Relaxed crystal structures

TiIrGe (Pnma), relaxed in r2SCAN:
{"group": "Pnma", "cell": {"a": 6.295, "b": 3.943, "c": 7.363}, "sites": [["Ti", "4c", 0.0273, 0.25, 0.188], ["Ir", "4c", 0.1535, 0.25, 0.5612], ["Ge", "4c", 0.2598, 0.25, 0.8791]]}

Ti4Cu2In5 (P2/m), relaxed in r2SCAN:
{"group": "P2/m", "cell": {"a": 7.317, "b": 3.073, "c": 8.986, "beta": 94.08}, "sites": [["Ti", "2m", 0.2876, 0, 0.5668], ["Ti", "2m", 0.3078, 0, 0.1464], ["Cu", "2n", 0.4257, 0.5, 0.3707], ["In", "1b", 0, 0.5, 0], ["In", "2n", 0.0425, 0.5, 0.3333], ["In", "2n", 0.3497, 0.5, 0.8589]]}

TiPdSi (Pnma), relaxed in r2SCAN:
{"group": "Pnma", "cell": {"a": 6.335, "b": 3.767, "c": 7.388}, "sites": [["Ti", "4c", 0.0293, 0.25, 0.1763], ["Pd", "4c", 0.1453, 0.25, 0.5622], ["Si", "4c", 0.2549, 0.25, 0.8741]]}

TiPdGe (Pnma), relaxed in r2SCAN:
{"group": "Pnma", "cell": {"a": 6.395, "b": 3.844, "c": 7.551}, "sites": [["Ti", "4c", 0.0346, 0.25, 0.1833], ["Pd", "4c", 0.1431, 0.25, 0.5616], ["Ge", "4c", 0.2429, 0.25, 0.876]]}

TiNbCu2 (P4/nmm), relaxed in r2SCAN:
{"group": "P4/nmm", "origin": 2, "cell": {"a": 3.168, "c": 11.606}, "sites": [["Ti", "2c", 0.25, 0.25, 0.7148], ["Nb", "2c", 0.25, 0.25, 0.4288], ["Cu", "2c", 0.25, 0.25, 0.9469], ["Cu", "2c", 0.25, 0.25, 0.161]]}

Ti4Cu2In5 (I4/mmm), relaxed in r2SCAN:
{"group": "I4/mmm", "cell": {"a": 3.048, "c": 43.948}, "sites": [["In", "2a", 0, 0, 0], ["Ti", "4e", 0, 0, 0.4534], ["In", "4e", 0, 0, 0.0929], ["In", "4e", 0, 0, 0.3464], ["Ti", "4e", 0, 0, 0.2011], ["Cu", "4e", 0, 0, 0.2641]]}
